Relaxed structures: amorphous SiO2/HfO2 with an oxide layer of 75% Mg and 25% Hg

Each slab has the added oxide between SiO2 below and HfO2 above. Learned potentials melted, quenched and relaxed it. DFT then relaxed only its middle, for up to 12 steps.

A slab (Hf24Hg2Mg6O104Si24), relaxed in r2SCAN:
160
Lattice="10.5 0 0 0 10.5 0 0 0 28" pbc="T T F"
O 1.498 8.148 5.001
O 4.139 8.991 5.131
O 9.318 9.075 5.103
O 3.448 6.298 5.421
O 6.758 9.815 5.37
Si 2.994 7.885 5.604
Si 0.307 8.926 5.792
O 0.81 10.486 5.895
Si 8.231 9.89 6.029
Si 5.265 9.789 6.057
O 5.073 0.924 6.231
O 8.931 0.849 6.421
O 4.364 3.748 6.462
O 0.397 2.699 6.673
Si 3.603 5.219 6.682
Si 0.012 1.104 6.784
Si 4.455 2.186 7.068
O 2.082 4.79 7.112
O 2.825 8.132 7.212
O 10.45 8.149 7.21
O 2.952 1.601 7.267
O 5.263 8.869 7.434
O 8.076 9.159 7.462
Si 1.056 3.74 7.782
O 4.382 6.175 7.79
O 8.307 6.559 7.881
Si 9.045 8.014 8.04
Si 4.171 7.804 8.07
O 0.596 0.721 8.282
O 5.297 2.321 8.467
Si 2.056 1.378 8.6
O 6.665 4.502 8.582
O 10.365 4.466 8.588
O 1.789 2.919 9.015
Si 7.547 5.771 9.116
Si 6.116 3.281 9.493
O 3.939 8.013 9.631
O 2.775 0.43 9.664
O 6.66 6.805 9.959
O 7.409 2.519 10.101
Si 10.177 4.833 10.153
O 8.64 5.339 10.226
Hg 7.025 0.609 10.302
Hg 9.812 8.406 10.28
O 6.458 9.268 10.255
O 0.682 6.09 10.427
O 5.125 3.744 10.693
Si 6.682 7.936 11.144
Si 3.881 7.922 11.246
Si 3.037 0.376 11.273
O 10.302 3.748 11.311
O 4.31 1.365 11.494
O 2.862 6.798 11.737
Si 4.217 2.989 11.822
O 3.398 9.379 11.786
O 2.703 3.438 11.851
Si 1.255 6.685 11.854
O 5.295 7.614 11.942
O 0.665 8.223 11.957
O 1.695 0.682 12.092
Mg 1.057 2.512 12.146
O 7.856 8.071 12.219
O 0.812 5.691 13.023
Mg 9.858 4.446 13.186
O 4.915 3.157 13.285
Mg 1.453 9.53 13.408
O 10.209 2.566 13.614
Mg 7.704 9.118 13.852
O 8.386 0.466 13.999
O 3.981 0.979 14.454
Si 9.732 1.28 14.469
O 9.154 5.756 14.508
O 0.922 7.792 14.515
O 0.435 0.227 14.599
Si 4.585 2.472 14.706
O 5.994 9.758 14.854
Si 10.041 7.044 14.965
O 3.174 9.118 14.983
O 3.352 6.319 15.114
O 8.905 8.207 15.209
Si 4.438 10.115 15.198
O 5.886 4.782 15.296
Mg 7.263 0.787 15.627
O 5.927 2.216 15.623
O 3.504 3.269 15.623
Mg 7.482 6.029 15.572
Si 4.762 5.876 15.711
O 5.728 7.194 15.775
O 9.155 1.92 15.899
Hf 2.214 7.678 16.169
O 0.019 6.788 16.567
O 4.621 10.318 16.868
O 7.842 4.636 17.091
O 7.722 9.869 17.143
Hf 5.975 3.584 17.224
O 0.761 9.254 17.244
O 0.623 3.911 17.326
O 4.532 5.167 17.258
O 2.231 5.899 17.298
O 7.642 7.262 17.294
Hf 2.643 3.52 17.413
Hf 9.363 8.403 17.404
Hf 5.889 8.459 17.412
Hf 9.291 3.141 17.509
O 3.883 7.919 17.495
O 7.313 2.156 17.908
O 2.144 1.572 17.961
O 4.452 2.526 18.156
Hf 0.826 0.193 18.648
Hf 4.064 0.623 18.656
O 9.72 1.562 18.663
Hf 0.636 5.746 18.673
Hf 7.865 0.506 18.809
Hf 7.656 5.881 18.823
Hf 3.835 6.338 18.855
O 9.524 6.996 18.909
O 5.834 7.132 18.965
O 5.925 10.036 19.125
O 6.197 4.444 19.184
O 2.544 4.478 19.249
O 9.379 4.456 19.219
O 2.028 7.136 19.241
O 9.434 9.636 19.17
O 2.565 9.903 19.278
O 0.72 0.422 20.874
O 4.205 0.414 20.868
O 7.724 0.416 20.873
O 0.721 5.671 20.868
O 4.221 5.667 20.872
O 7.703 5.67 20.873
O 0.715 3.148 21.071
O 4.214 3.138 21.055
O 7.709 3.144 21.061
O 0.72 8.394 21.061
O 4.218 8.39 21.063
O 7.721 8.394 21.071
Hf 2.468 4.261 21.352
Hf 5.96 4.263 21.356
Hf 9.462 4.259 21.354
Hf 2.468 9.512 21.354
Hf 5.968 9.505 21.352
Hf 9.471 9.513 21.36
Hf 4.212 1.674 22.449
Hf 0.716 1.675 22.457
Hf 7.712 1.677 22.451
Hf 0.72 6.927 22.451
Hf 4.217 6.923 22.456
Hf 7.716 6.923 22.457
O 2.464 0.383 22.829
O 5.962 0.383 22.816
O 9.47 0.385 22.831
O 2.469 5.634 22.823
O 5.962 5.631 22.834
O 9.465 5.634 22.82
O 2.469 2.826 22.88
O 5.959 2.824 22.88
O 9.458 2.824 22.879
O 2.467 8.076 22.881
O 5.966 8.073 22.883
O 9.472 8.073 22.883

A slab (Hf24Hg2Mg6O104Si24), relaxed in r2SCAN:
160
Lattice="10.5 0 0 0 10.5 0 0 0 28" pbc="T T F"
O 9.98 6.447 5.002
O 8.835 9.25 5.023
O 1.002 4.284 5.348
O 8.344 1.584 5.43
Si 9.176 7.733 5.641
O 8.813 4.104 5.744
O 4.013 0.08 5.804
O 3.7 4.014 5.766
Si 10.143 5.045 5.843
O 7.734 7.048 5.833
O 5.351 8.254 5.797
O 2.123 1.965 5.869
Si 8.335 0.041 5.952
O 6.27 3.27 6.014
Si 2.203 3.553 6.174
O 1.362 9.98 6.228
Si 7.845 2.907 6.265
O 6.756 10.362 6.291
O 5.545 5.747 6.384
Si 5.262 9.753 6.42
Si 2.582 0.539 6.456
Si 6.294 7.138 6.514
Si 5.084 4.227 6.582
O 10.095 8.07 6.937
O 9.394 0.018 7.207
Si 0.196 9.522 7.293
O 10.331 5.324 7.445
O 1.98 3.914 7.762
O 7.871 2.614 7.88
O 4.989 9.603 8.007
O 2.798 0.661 8.056
O 6.611 7.559 8.061
O 4.756 4.007 8.152
Si 0.583 4.335 8.492
O 10.26 2.956 8.664
O 0.914 9.46 8.742
Si 6.081 8.839 8.956
Si 8.728 2.933 9.197
Si 1.957 0.079 9.323
O 7.332 9.791 9.435
Si 4.449 4.289 9.685
O 8.418 4.329 9.885
O 3.954 5.841 9.924
O 0.92 4.872 9.977
O 3.11 9.742 10.023
O 8.583 1.641 10.225
O 1.213 1.032 10.328
O 3.179 3.428 10.258
O 5.334 8.416 10.347
Si 7.801 0.24 10.676
O 5.697 4.072 10.742
Si 1.93 4.129 11.008
Si 3.98 8.991 11.061
Hg 8.444 5.768 11.231
O 6.468 0.667 11.508
Mg 10.283 1.121 11.507
Si 3.625 6.267 11.461
O 3.124 7.754 11.651
O 8.929 10.14 11.663
O 1.179 3.109 12.011
O 2.432 5.314 12.004
Si 5.577 4.448 12.339
O 4.258 9.943 12.319
O 4.937 5.969 12.365
O 8.433 7.076 12.703
Si 5.691 10.499 12.772
O 4.47 3.405 12.897
Mg 8.467 9.002 13.267
O 6.781 4.576 13.378
O 6.555 9.395 13.504
O 0.027 1.727 13.593
Si 1.321 2.773 13.606
O 5.297 1.103 13.899
O 2.677 1.997 14.023
Si 4.28 2.33 14.081
Mg 7.195 6.512 14.114
O 1.085 4.088 14.553
O 8.783 10.464 14.665
Hg 3.026 5.241 14.922
Si 9.66 1.249 14.951
O 7.899 8.031 15.274
O 8.677 2.497 15.402
Mg 6.341 4.322 15.387
Mg 6.947 9.864 15.437
O 4.774 2.953 15.472
O 4.95 5.999 15.46
Mg 9.842 4.37 15.619
O 8.14 5.385 15.591
O 0.307 1.121 16.08
O 10.41 5.927 16.873
Hf 8.524 6.973 16.854
O 5.915 9.01 16.934
O 6.511 1.04 17.041
O 3.09 0.965 17.224
O 10.085 8.442 17.239
O 10.059 3.319 17.344
O 2.925 3.452 17.275
O 6.512 3.66 17.264
O 2.933 6.152 17.267
O 2.931 8.638 17.255
Hf 8.122 2.336 17.438
O 6.582 6.544 17.445
Hf 4.696 7.314 17.403
Hf 1.361 2.088 17.517
Hf 4.726 2.19 17.514
Hf 1.313 7.335 17.689
O 8.573 0.683 18.428
Hf 6.446 9.962 18.64
Hf 3.039 10.025 18.709
O 1.098 0.574 18.771
Hf 10.113 4.736 18.813
Hf 3.016 4.777 18.793
Hf 6.582 4.98 18.829
O 8.479 5.894 18.777
Hf 9.939 9.774 18.786
O 4.816 0.683 18.963
O 4.744 5.928 18.964
O 1.235 5.944 19.13
O 1.282 3.359 19.239
O 4.743 3.408 19.188
O 8.205 3.406 19.209
O 4.772 8.64 19.169
O 8.139 8.744 19.164
O 1.269 8.63 19.261
O 2.981 4.564 20.88
O 6.485 4.569 20.883
O 9.982 4.566 20.877
O 2.996 9.818 20.888
O 6.492 9.819 20.893
O 9.987 9.815 20.889
O 2.987 2.042 21.078
O 6.488 2.045 21.084
O 9.987 2.041 21.071
O 2.987 7.295 21.075
O 6.487 7.295 21.082
O 9.987 7.294 21.076
Hf 1.236 3.159 21.362
Hf 4.736 3.16 21.369
Hf 8.238 3.16 21.365
Hf 1.238 8.41 21.37
Hf 4.739 8.412 21.374
Hf 8.239 8.414 21.375
Hf 2.988 0.576 22.469
Hf 6.489 0.577 22.474
Hf 9.989 0.578 22.467
Hf 2.983 5.824 22.462
Hf 6.486 5.825 22.466
Hf 9.985 5.824 22.46
O 1.234 4.535 22.83
O 4.734 4.535 22.836
O 8.236 4.536 22.834
O 1.241 9.786 22.839
O 4.739 9.788 22.844
O 8.239 9.787 22.847
O 1.235 1.728 22.893
O 4.735 1.727 22.898
O 8.242 1.728 22.895
O 1.236 6.974 22.891
O 4.733 6.974 22.898
O 8.238 6.975 22.895

A slab (Hf24Hg2Mg6O104Si24), relaxed in r2SCAN:
160
Lattice="10.5 0 0 0 10.5 0 0 0 28" pbc="T T F"
O 6.786 10.088 5.107
O 1.712 0.873 5.236
O 9.535 0.22 5.312
O 4.285 0.281 5.3
O 4.627 8.132 5.367
O 4.343 5.45 5.614
O 7.779 2.079 5.667
O 3.583 2.873 5.659
O 2.183 6.984 5.682
Si 5.308 9.598 5.718
Si 8.001 0.454 5.845
Si 3.167 1.306 5.868
Si 0.483 0.132 6.047
O 9.868 6.897 5.991
Si 3.774 6.914 6.078
O 8.024 4.979 6.258
O 0.832 9.074 6.321
Si 4.42 4.039 6.442
Si 0.841 7.464 6.47
Si 7.532 3.424 6.59
O 5.934 3.531 6.649
Si 8.569 6.41 6.881
O 7.524 7.674 7.123
O 5.565 9.463 7.315
O 7.997 10.326 7.374
O 0.487 0.898 7.494
O 3.092 1.121 7.473
O 3.866 6.94 7.723
O 8.294 2.97 7.942
Si 7.041 9.083 7.876
O 3.903 4.361 7.956
O 1.005 6.893 7.994
Si 1.804 0.98 8.439
O 9.058 6.115 8.391
Si 3.947 5.738 8.829
Si 10.243 7.064 9.009
O 9.586 8.502 9.214
O 5.519 5.947 9.328
O 2.072 10.062 9.298
O 1.558 2.202 9.498
O 6.916 9.283 9.466
Si 8.261 2.982 9.566
O 7.675 1.508 10.009
O 7.304 4.162 10.143
O 9.726 3.237 10.196
O 3.191 5.383 10.243
Si 6.92 0.155 10.458
O 0.154 6.538 10.466
Mg 8.214 8.158 10.488
O 5.356 0.531 10.561
Si 6.442 5.469 10.575
O 4.098 2.902 10.744
Si 0.487 2.352 10.756
Si 2.318 9.718 10.871
O 10.433 0.926 11.107
O 7.255 6.68 11.238
O 2.844 0.667 11.424
Si 4.277 1.422 11.361
Si 3.892 4.396 11.366
O 3.436 8.666 11.471
O 0.982 8.967 11.511
O 5.387 4.95 11.735
O 7.699 9.896 11.655
Si 0.302 7.437 11.807
Mg 9.711 10.011 12.016
O 1.063 3.046 12.148
O 9.347 8.02 12.324
O 3.196 4.285 12.811
O 1.09 6.503 12.764
O 4.816 1.528 12.893
Mg 7.269 7.918 12.91
O 5.486 8.485 13.114
Si 3.903 8.57 13.07
Si 1.98 3.393 13.471
Hg 8.327 1.775 13.562
Hg 6.653 3.665 13.785
O 3.343 9.946 13.799
O 9.485 0.069 13.865
O 3.358 7.303 13.923
Si 3.882 0.947 14.123
O 2.605 1.996 14.132
Mg 1.655 6.368 14.503
O 1.393 4.327 14.655
O 7.62 8.071 14.836
Hf 9.406 9.065 15.135
O 5.714 4.971 15.153
O 0.591 7.93 15.202
Mg 4.371 6.361 15.26
O 4.885 0.834 15.381
O 2.617 6.304 16.496
O 7.727 10.039 16.586
O 10.303 10.172 16.61
Mg 1.272 4.308 16.721
O 7.563 2.685 16.806
O 5.135 2.817 16.794
Hf 6.852 8.041 16.773
O 2.449 2.615 16.863
O 7.665 6.086 16.885
O 9.138 7.983 16.915
Hf 6.172 0.958 16.984
Hf 6.429 4.456 16.99
O 5.183 6.791 17.029
O 2.261 9.77 16.998
O 10.419 2.869 17.107
Hf 1.152 7.879 17.135
Hf 1.097 1.124 17.313
O 5.352 9.409 17.302
O 0.257 5.922 17.489
Hf 8.902 2.596 18.338
Hf 3.789 2.811 18.312
Hf 3.703 6.113 18.311
Hf 9.061 6.406 18.332
Hf 9.042 9.789 18.308
Hf 3.71 9.847 18.35
O 4.895 1.05 18.536
O 5.071 4.581 18.504
O 2.765 7.932 18.747
O 7.647 0.947 18.775
O 10.211 0.952 18.767
O 2.489 4.526 18.758
O 8.059 4.479 18.766
O 7.617 8.091 18.798
O 10.447 8.246 18.766
O 2.441 1.04 18.869
O 3.655 2.768 20.473
O 8.906 2.764 20.47
O 3.655 6.267 20.472
O 8.904 6.263 20.47
O 3.655 9.765 20.473
O 8.904 9.763 20.471
O 1.126 2.764 20.669
O 6.377 2.763 20.667
O 1.127 6.266 20.667
O 6.376 6.263 20.666
O 1.127 9.766 20.668
O 6.375 9.764 20.666
Hf 2.239 1.015 20.956
Hf 7.489 1.014 20.952
Hf 2.24 4.517 20.956
Hf 7.49 4.514 20.953
Hf 2.241 8.016 20.955
Hf 7.489 8.014 20.953
Hf 4.904 2.764 22.058
Hf 10.152 2.763 22.056
Hf 4.903 6.263 22.056
Hf 10.152 6.263 22.056
Hf 4.903 9.763 22.057
Hf 10.153 9.763 22.057
O 3.606 1.017 22.431
O 8.855 1.016 22.428
O 3.606 4.52 22.432
O 8.855 4.515 22.429
O 3.606 8.017 22.431
O 8.855 8.014 22.428
O 0.797 1.013 22.48
O 6.048 1.014 22.479
O 0.796 4.514 22.478
O 6.048 4.513 22.478
O 0.797 8.014 22.48
O 6.049 8.013 22.476

A slab (Hf24Hg2Mg6O104Si24), relaxed in r2SCAN:
160
Lattice="10.5 0 0 0 10.5 0 0 0 28" pbc="T T F"
O 10.209 9.089 5.222
O 7.659 10.104 5.213
O 9.969 1.146 5.31
O 5.818 1.536 5.327
O 5.078 9.391 5.287
O 4.571 6.675 5.403
O 2.568 8.235 5.423
O 1.618 2.688 5.573
Si 9.177 10.267 5.743
Si 6.171 0 5.788
O 4.926 4.071 5.774
O 2.42 5.132 5.814
Si 4.148 8.184 5.877
Si 1.2 8.951 5.936
O 1.77 10.483 5.948
O 7.561 3.459 5.962
Si 0.911 1.338 6.079
Si 6.017 2.934 6.166
Si 4.015 5.354 6.191
Si 1.333 4.062 6.407
O 10.188 4.301 6.414
Si 8.727 3.839 7.051
O 0.701 8.116 7.241
O 6.209 0.022 7.418
O 9.097 10.41 7.383
O 4.386 8.223 7.499
O 0.667 1.459 7.678
O 5.759 2.565 7.737
O 4.184 5.686 7.8
O 1.819 3.884 7.929
O 8.077 5.046 7.912
O 8.884 2.545 8.024
Si 9.695 1.157 8.269
Si 5.887 1.155 8.528
Si 4.749 7.035 8.56
O 6.361 6.863 8.77
Si 0.97 7.788 8.775
O 1.342 6.235 9.085
O 4.544 0.658 9.297
Si 1.759 4.678 9.313
Si 7.579 5.814 9.272
O 2.175 8.693 9.369
O 10.215 8.569 9.535
O 7.014 1.287 9.682
O 9.794 0.664 9.786
O 8.885 6.498 9.869
O 3.19 4.398 10.042
O 4.219 7.417 10.072
O 0.643 4.032 10.336
O 7.207 4.681 10.392
Si 9.693 9.718 10.521
Si 3.053 8.376 10.668
Si 4.362 0.601 10.894
Mg 9.28 5.08 11.091
Si 7.229 0.879 11.242
O 8.118 9.944 11.198
O 3.824 2.053 11.331
O 3.436 9.833 11.325
Si 3.587 3.642 11.411
O 5.733 0.351 11.732
O 0.98 1.597 11.661
Si 0.85 3.188 11.797
O 2.314 7.551 11.864
O 10.403 9.522 11.956
O 4.835 4.385 12.132
O 7.742 2.062 12.188
Mg 6.869 4.327 12.268
O 2.28 3.809 12.388
O 10.046 3.736 12.518
O 8.333 5.703 12.693
Mg 8.625 9.374 13.111
Hf 0.902 0.37 13.298
O 0.232 6.784 13.307
Si 1.609 7.627 13.346
Hg 3.991 5.726 13.422
Mg 9.126 2.459 13.606
Si 9.223 6.343 13.848
O 1.631 9.095 13.993
O 9.543 0.417 14.073
O 7.139 10.146 14.169
O 1.178 1.973 14.291
O 6.542 4.379 14.285
O 8.546 7.782 14.274
O 5.219 2.011 14.378
O 2.661 6.879 14.406
Hf 5.282 10.486 14.81
Mg 2.859 2.443 14.978
Si 5.554 3.422 15.093
O 9.32 5.372 15.142
O 4.657 8.534 15.065
Hg 6.572 7.505 15.157
O 4.035 4.056 15.413
O 3.398 0.576 15.451
O 8.593 2.504 15.552
Hf 8.314 0.552 15.741
Hf 2.967 7.958 16.355
O 6.354 0.066 16.505
O 6.293 3.17 16.547
Hf 8.275 4.38 16.456
O 7.008 5.971 16.725
O 1.666 6.27 16.789
O 1.55 9.437 16.821
O 2.263 2.713 16.95
Hf 2.954 4.677 17.227
O 4.181 6.526 17.157
O 9.376 10.459 17.211
Hf 2.76 0.612 17.346
O 3.966 9.31 17.598
O 9.766 4.431 17.777
O 9.613 7.74 18.12
Hf 5.808 6.088 18.317
Hf 0.19 9.407 18.341
O 4.393 1.195 18.362
Mg 0.639 2.872 18.429
O 4.477 4.337 18.426
Hf 0.329 6.23 18.354
Hf 5.709 9.892 18.382
Hf 5.754 2.702 18.46
O 6.447 8.018 18.743
O 1.313 0.874 18.768
O 6.989 4.405 18.841
O 6.915 1.032 18.893
O 1.702 4.562 18.85
O 1.582 7.883 18.913
O 0.39 2.713 20.494
O 5.641 2.715 20.498
O 0.395 6.216 20.497
O 5.644 6.214 20.498
O 0.393 9.718 20.497
O 5.644 9.717 20.499
O 2.919 2.715 20.696
O 8.169 2.714 20.694
O 2.922 6.213 20.695
O 8.172 6.215 20.692
O 2.921 9.715 20.695
O 8.17 9.715 20.701
Hf 1.808 0.964 20.98
Hf 7.058 0.964 20.984
Hf 1.808 4.465 20.981
Hf 7.057 4.464 20.981
Hf 1.81 7.964 20.981
Hf 7.059 7.964 20.983
Hf 4.393 2.714 22.086
Hf 9.645 2.713 22.082
Hf 4.396 6.213 22.084
Hf 9.644 6.213 22.082
Hf 4.395 9.715 22.084
Hf 9.648 9.713 22.085
O 0.443 0.965 22.454
O 3.25 0.965 22.507
O 5.691 0.966 22.456
O 8.502 0.966 22.509
O 0.44 4.464 22.452
O 3.249 4.465 22.51
O 5.691 4.463 22.455
O 8.5 4.464 22.505
O 0.442 7.966 22.453
O 3.251 7.965 22.506
O 5.692 7.963 22.455
O 8.501 7.962 22.509

A slab (Hf24Hg2Mg6O104Si24), relaxed in r2SCAN:
160
Lattice="10.5 0 0 0 10.5 0 0 0 29" pbc="T T F"
O 7.376 3.233 5.363
O 6.539 0.26 5.771
Si 7.037 1.801 6.148
O 9.09 5.178 6.263
O 6.461 5.6 6.317
Si 7.638 4.477 6.404
O 8.537 1.467 6.676
O 10.352 9.984 6.732
O 4.227 7.091 6.777
O 6.605 8.215 6.835
O 5.668 2.308 6.888
O 0.634 2.072 6.956
O 10.481 7.232 6.991
Si 6.073 9.755 6.987
Si 5.798 6.813 7.146
O 4.453 9.65 7.124
Si 9.944 0.983 7.262
O 2.06 8.692 7.258
O 3.15 3.108 7.353
O 0.946 4.693 7.365
Si 10.15 5.696 7.388
Si 0.469 8.68 7.508
Si 3.575 8.362 7.594
Si 1.544 3.213 7.694
O 7.687 3.846 7.902
Si 4.573 2.698 8.014
O 6.627 10.364 8.403
O 5.784 6.479 8.753
O 9.738 0.863 8.863
O 5.279 3.87 8.928
O 9.519 5.755 8.882
O 4.537 1.378 8.97
O 0.088 8.867 9.09
O 3.736 7.984 9.183
O 1.504 2.949 9.282
Si 6.876 3.673 9.286
Si 5.978 0.838 9.535
O 6.99 2.129 9.792
Si 4.735 6.954 9.905
Si 10.248 10.226 9.898
O 3.679 5.81 10.249
O 7.433 4.796 10.287
Si 8.728 5.792 10.279
O 8.407 7.359 10.509
O 0.994 0.509 10.576
Si 1.316 2.124 10.698
O 5.949 0.063 10.93
O 9.159 9.88 11.106
O 1.597 4.64 11.19
O 5.437 7.564 11.204
O 10.453 2.733 11.453
O 9.568 5.237 11.525
Si 3.077 5.174 11.575
O 2.503 2.086 11.794
Si 8.793 8.309 11.774
O 4.185 4.02 11.905
Si 0.258 4.302 12.044
Mg 9.077 1.103 12.43
Si 5.904 0.347 12.559
O 4.898 1.588 12.729
Si 3.728 2.691 12.724
O 9.951 7.9 12.736
O 7.448 8.165 12.748
Si 5.795 7.93 12.761
O 2.906 6.03 12.91
O 7.376 0.609 13.141
O 5.247 9.454 13.132
O 0.505 4.397 13.587
Hg 2.518 7.864 13.704
O 5.26 6.898 13.806
O 9.99 1.739 13.987
O 3.393 3.205 14.204
Mg 8.768 7.4 14.321
Mg 4.216 5.31 14.442
O 2.625 9.593 14.646
Hg 1.365 1.149 14.778
O 8.338 3.835 14.785
Si 9.415 2.685 15.239
O 5.713 4.191 15.282
O 5.677 0.807 15.384
O 10.107 6.505 15.431
O 8.877 9.057 15.367
Hf 0.899 5.12 15.47
O 7.289 6.263 15.604
Mg 4.696 2.535 15.711
Si 7.206 4.633 15.707
O 2.685 5.996 15.664
Hf 4.311 9.867 15.841
Hf 7.54 10.432 15.752
O 3.057 1.198 15.99
O 0.185 3.273 16.039
O 6.174 8.874 16.048
O 8.694 1.623 16.2
Mg 9.633 7.824 16.787
O 4.049 8.113 17.015
Hf 6.114 7.198 17.138
O 7.554 4.325 17.286
O 1.12 5.239 17.566
O 4.392 2.841 17.721
O 0.827 8.069 17.713
O 7.873 10.437 17.724
O 4.33 0.043 17.758
O 0.966 0.515 17.847
O 4.524 5.776 17.782
Hf 2.605 6.744 17.779
O 8.042 7.639 17.928
Mg 9.521 1.108 18.027
Hf 2.844 1.389 18.035
O 9.606 2.883 18.947
Hf 4.304 4.266 19.087
O 5.929 7.93 19.063
Hf 1.039 9.421 19.149
O 2.323 2.909 19.207
Hf 0.782 4.143 19.198
Hf 8.083 4.238 19.183
Hf 4.41 9.206 19.249
Hf 7.674 9.194 19.227
O 2.72 8.081 19.361
O 2.607 5.399 19.637
O 9.62 10.11 19.636
O 2.706 0.115 19.718
O 6.172 4.82 19.702
O 9.598 5.383 19.695
O 6.105 10.388 19.791
O 7.88 4.042 21.347
O 4.386 9.289 21.348
O 0.883 4.037 21.353
O 4.377 4.037 21.352
O 0.878 9.288 21.35
O 7.877 9.29 21.35
O 4.383 1.313 21.544
O 7.88 1.318 21.535
O 0.883 6.562 21.546
O 4.38 6.565 21.542
O 7.88 6.565 21.543
O 0.879 1.313 21.55
Hf 2.63 0.2 21.833
Hf 6.132 0.198 21.832
Hf 9.628 0.2 21.834
Hf 2.631 5.448 21.838
Hf 6.129 5.449 21.833
Hf 9.63 5.451 21.833
Hf 0.88 2.786 22.937
Hf 4.382 2.782 22.935
Hf 7.88 2.784 22.929
Hf 0.88 8.034 22.933
Hf 4.382 8.034 22.933
Hf 7.879 8.035 22.934
O 2.63 4.076 23.311
O 6.129 4.075 23.303
O 9.629 4.078 23.305
O 2.63 9.327 23.302
O 6.129 9.326 23.308
O 9.625 9.327 23.305
O 2.632 1.635 23.361
O 6.135 1.633 23.358
O 9.625 1.636 23.36
O 2.632 6.886 23.361
O 6.129 6.884 23.36
O 9.63 6.886 23.359

A slab (Hf24Hg2Mg6O104Si24), relaxed in r2SCAN:
160
Lattice="10.5 0 0 0 10.5 0 0 0 28" pbc="T T F"
O 6.931 1.698 5.088
O 6.355 4.455 5.318
O 7.755 9.486 5.312
O 8.863 3.273 5.437
O 6.727 7.056 5.587
Si 7.271 3.165 5.732
O 9.401 7.14 5.675
Si 6.895 0.259 5.89
O 0.881 2.665 5.925
O 5.298 10.439 5.892
O 4.234 6.1 6.002
Si 8.002 7.991 5.974
Si 5.842 5.8 6.133
O 1.516 6.285 6.141
O 3.029 1.208 6.51
O 3.01 3.944 6.532
Si 10.006 3.238 6.574
Si 2.876 5.554 6.726
Si 10.464 6.344 6.681
Si 2.219 2.569 6.844
O 10.113 4.796 7.02
Si 4.367 0.51 7.095
O 7.133 3.147 7.345
O 7.339 0.576 7.448
O 8.03 8.326 7.559
O 6.109 5.636 7.72
O 9.803 2.257 7.893
O 5.075 1.674 7.998
O 10.271 7.116 8.105
O 4.183 9.731 8.057
Si 6.678 1.872 8.215
O 2.779 5.827 8.326
O 1.797 2.549 8.424
Si 8.895 7.682 8.763
O 5.678 7.764 9.128
Si 6.371 6.308 9.164
Si 9.112 2.124 9.383
O 7.96 6.524 9.424
Si 4.919 9.158 9.405
O 3.81 3.668 9.513
O 7.475 2.039 9.575
Si 2.641 2.557 9.797
Si 2.096 6.068 9.786
O 9.343 8.74 9.925
O 0.814 5.131 9.951
O 9.689 0.817 10.064
O 9.445 3.435 10.227
O 5.841 10.207 10.221
O 5.78 5.292 10.308
O 1.516 7.481 10.258
O 3.718 8.748 10.356
O 1.278 9.961 10.422
O 3.463 1.444 10.638
Si 4.367 4.611 10.69
Si 10.142 9.932 10.715
O 1.505 2.872 10.894
Si 0.298 3.941 10.894
O 3.261 5.775 10.895
Si 2.239 8.762 10.88
Si 6.032 0.046 11.844
O 4.179 3.717 12.073
Si 3.895 2.012 12.157
O 5.422 1.512 12.261
O 10.195 9.902 12.335
O 7.52 10.458 12.295
O 0.015 4.156 12.428
O 2.485 8.83 12.527
O 5.044 9.56 12.669
O 2.765 1.521 13.195
O 4.585 7.067 13.216
Mg 1.414 10.454 13.249
Si 3.986 8.554 13.3
Mg 3.549 5.288 13.617
Mg 8.719 9.968 13.614
O 1.655 5.833 13.694
Si 0.309 4.949 13.796
O 9.488 5.863 13.966
Hg 7.197 3.472 14.146
O 7.498 8.32 14.74
O 3.63 8.945 14.849
Mg 1.989 2.443 14.928
O 3.509 3.73 14.857
O 0.295 8.207 14.92
O 0.864 0.519 15.046
O 0.427 3.862 15.004
Mg 5.571 7.145 15.131
Mg 2.005 7.044 15.248
Hf 9.14 7.229 15.296
O 9.09 0.003 15.54
O 3.849 6.28 15.453
Hg 7.341 9.668 16.406
Hf 0.457 9.683 16.544
Hf 3.878 4.651 16.56
O 6.044 5.779 16.584
O 9.021 5.719 16.72
O 1.842 5.537 16.763
O 5.657 8.327 16.808
O 1.942 2.91 16.943
O 1.969 8.144 16.913
O 9.004 3.106 17.037
Hf 3.783 9.262 16.969
O 5.547 3.314 17.083
Hf 0.307 4.209 17.129
O 9.334 8.32 17.052
O 2.264 0.079 17.298
O 4.816 0.401 17.289
Hf 7.335 4.349 17.297
O 7.38 0.63 17.849
O 10.472 0.46 18.09
Hf 5.53 1.805 18.4
O 3.895 5.754 18.405
Hf 5.688 6.919 18.439
Hf 1.912 1.643 18.462
Hf 9.005 1.7 18.483
Hf 1.987 6.785 18.472
Hf 9.127 6.972 18.554
O 0.242 5.591 18.659
O 7.341 5.605 18.797
O 3.86 8.279 18.828
O 0.289 2.902 18.93
O 3.719 2.528 18.968
O 7.287 2.912 18.966
O 0.368 8.091 19.043
O 7.329 8.117 18.977
O 2.053 1.709 20.61
O 5.556 1.71 20.609
O 9.051 1.704 20.607
O 2.047 6.958 20.608
O 5.554 6.961 20.605
O 9.056 6.954 20.605
O 2.054 4.235 20.798
O 5.553 4.236 20.796
O 9.053 4.23 20.802
O 2.053 9.485 20.799
O 5.553 9.487 20.797
O 9.055 9.481 20.798
Hf 0.303 3.116 21.09
Hf 3.803 3.119 21.091
Hf 7.302 3.117 21.092
Hf 0.302 8.365 21.092
Hf 3.801 8.37 21.088
Hf 7.302 8.368 21.086
Hf 2.053 0.452 22.191
Hf 5.554 0.453 22.19
Hf 9.053 0.45 22.19
Hf 2.053 5.702 22.189
Hf 5.553 5.703 22.187
Hf 9.053 5.702 22.19
O 0.301 1.742 22.562
O 3.803 1.744 22.561
O 7.303 1.744 22.566
O 0.304 4.551 22.616
O 3.804 4.553 22.616
O 7.3 4.554 22.616
O 0.3 6.992 22.566
O 3.801 6.994 22.558
O 7.302 6.995 22.558
O 0.304 9.801 22.618
O 3.804 9.802 22.618
O 7.302 9.802 22.613
